Relaxed surfaces of TiAl2Ni3 (P-3m1)

Miller indices refer to the conventional cell with roughly a = 4.1 Å, c = 5.0 Å. A slab's termination, or an adsorbate's site, needn't be the most stable one. Unless it was free, the lattice is the bulk crystal's, which may come from another functional.

A (11-20) slab with H added as an adsorbate (8 Al, 1 H, 12 Ni and 4 Ti atoms), relaxed in r2SCAN with the first 12 atoms held:
25
Lattice="5.0359 0 0 0 7.1089 0 0 0 20.8564" pbc="T T F"
Ti 0 0 6.02
Al 1.731 2.354 6.083
Al 3.305 4.755 6.083
Ni 4.224 2.366 6.243
Ni 0.812 4.743 6.243
Ni 2.518 0 6.253
Ni 0.789 1.136 8.127
Ti 0 3.554 8.127
Ni 4.247 5.973 8.127
Al 3.328 1.192 8.178
Ni 2.518 3.554 8.173
Al 1.707 5.917 8.178
Al 1.697 2.369 10.148
Ti 0.008 0.001 10.226
Ni 2.512 0.018 10.215
Ni 0.766 4.692 10.231
Al 3.304 4.746 10.195
Ni 4.228 2.428 10.257
Ni 0.888 1.239 12.146
Ni 4.229 5.928 12.118
Al 3.384 1.157 12.246
Ni 2.503 3.477 12.153
Ti 5.015 3.596 12.32
Al 1.735 5.902 12.27
H 1.522 2.52 13.125

A (11-20) slab with H added as an adsorbate (8 Al, 1 H, 12 Ni and 4 Ti atoms), relaxed in r2SCAN with the first 12 atoms held:
25
Lattice="5.0359 0 0 0 7.1089 0 0 0 20.8564" pbc="T T F"
Ti 0 0 6.02
Al 1.731 2.354 6.083
Al 3.305 4.755 6.083
Ni 4.224 2.366 6.243
Ni 0.812 4.743 6.243
Ni 2.518 0 6.253
Ni 0.789 1.136 8.127
Ti 0 3.554 8.127
Ni 4.247 5.973 8.127
Al 3.328 1.192 8.178
Ni 2.518 3.554 8.173
Al 1.707 5.917 8.178
Ti 0.003 0.01 10.213
Ni 2.522 0.019 10.183
Al 1.704 2.378 10.19
Ni 0.782 4.695 10.223
Al 3.319 4.751 10.182
Ni 4.231 2.441 10.267
Ni 0.814 1.185 12.11
Ni 4.238 5.95 12.092
Ni 2.544 3.557 12.183
Al 1.728 5.928 12.232
Al 3.316 1.197 12.285
Ti 0.005 3.56 12.335
H 1.691 4.227 13.32

A (11-20) slab with H added as an adsorbate (8 Al, 1 H, 12 Ni and 4 Ti atoms), relaxed in r2SCAN with the first 12 atoms held:
25
Lattice="5.0359 0 0 0 7.1089 0 0 0 20.8564" pbc="T T F"
Ti 0 0 6.02
Al 1.731 2.354 6.083
Al 3.305 4.755 6.083
Ni 4.224 2.366 6.243
Ni 0.812 4.743 6.243
Ni 2.518 0 6.253
Ni 0.789 1.136 8.127
Ti 0 3.554 8.127
Ni 4.247 5.973 8.127
Al 3.328 1.192 8.178
Ni 2.518 3.554 8.173
Al 1.707 5.917 8.178
Ti 0 0 10.214
Ni 2.518 0 10.18
Al 1.706 2.365 10.181
Al 3.33 4.744 10.181
Ni 4.239 2.438 10.264
Ni 0.797 4.671 10.264
Ni 0.791 1.172 12.102
Ni 4.245 5.937 12.102
Al 3.301 1.187 12.242
Ni 2.518 3.554 12.195
Al 1.735 5.922 12.242
Ti 0 3.554 12.361
H 2.518 3.554 13.677

A (11-20) slab with N added as an adsorbate (8 Al, 1 N, 12 Ni and 4 Ti atoms), relaxed in r2SCAN with the first 12 atoms held:
25
Lattice="5.0359 0 0 0 7.1089 0 0 0 20.8564" pbc="T T F"
Ti 0 0 6.02
Al 1.731 2.354 6.083
Al 3.305 4.755 6.083
Ni 4.224 2.366 6.243
Ni 0.812 4.743 6.243
Ni 2.518 0 6.253
Ni 0.789 1.136 8.127
Ti 0 3.554 8.127
Ni 4.247 5.973 8.127
Al 3.328 1.192 8.178
Ni 2.518 3.554 8.173
Al 1.707 5.917 8.178
Al 3.353 4.775 10.138
Ni 2.494 0.042 10.173
Al 1.701 2.379 10.216
Ni 0.802 4.705 10.179
Ti 5.003 7.106 10.228
Ni 4.215 2.402 10.26
Ni 4.201 5.918 12.142
Ni 2.812 3.739 12.154
Al 1.73 5.864 12.247
Ni 0.611 0.882 12.258
Al 3.231 1.177 12.287
Ti 0.212 3.515 12.357
N 1.703 2.335 12.683

A (11-20) slab with N added as an adsorbate (8 Al, 1 N, 12 Ni and 4 Ti atoms), relaxed in r2SCAN with the first 12 atoms held:
25
Lattice="5.0359 0 0 0 7.1089 0 0 0 20.8564" pbc="T T F"
Ti 0 0 6.02
Al 1.731 2.354 6.083
Al 3.305 4.755 6.083
Ni 4.224 2.366 6.243
Ni 0.812 4.743 6.243
Ni 2.518 0 6.253
Ni 0.789 1.136 8.127
Ti 0 3.554 8.127
Ni 4.247 5.973 8.127
Al 3.328 1.192 8.178
Ni 2.518 3.554 8.173
Al 1.707 5.917 8.178
Al 1.737 2.371 10.203
Ni 4.253 2.402 10.235
Ni 0.813 4.714 10.164
Al 3.362 4.727 10.174
Ti 0.024 7.102 10.204
Ni 2.523 7.069 10.207
Ni 4.243 5.957 12.043
Ni 0.87 1.138 12.078
Ni 2.777 3.493 12.161
Al 3.396 1.156 12.256
Al 1.729 5.933 12.331
Ti 0.207 3.552 12.487
N 1.606 4.351 13.317

A (11-20) slab (8 Al, 12 Ni and 4 Ti atoms), relaxed in r2SCAN with the first 12 atoms held:
24
Lattice="5.0359 0 0 0 7.1089 0 0 0 20.8564" pbc="T T F"
Ti 0 0 6.02
Al 1.731 2.354 6.083
Al 3.305 4.755 6.083
Ni 4.224 2.366 6.243
Ni 0.812 4.743 6.243
Ni 2.518 0 6.253
Ni 0.789 1.136 8.127
Ti 0 3.554 8.127
Ni 4.247 5.973 8.127
Al 3.328 1.192 8.178
Ni 2.518 3.554 8.173
Al 1.707 5.917 8.178
Ni 2.519 0 10.184
Al 1.708 2.363 10.179
Ni 4.246 2.421 10.23
Ni 0.787 4.69 10.231
Al 3.326 4.747 10.179
Ti 5.035 7.108 10.229
Ni 0.812 1.191 12.116
Ni 2.514 3.553 12.107
Ni 4.219 5.923 12.114
Al 3.306 1.204 12.274
Ti 5.032 3.555 12.339
Al 1.727 5.909 12.276
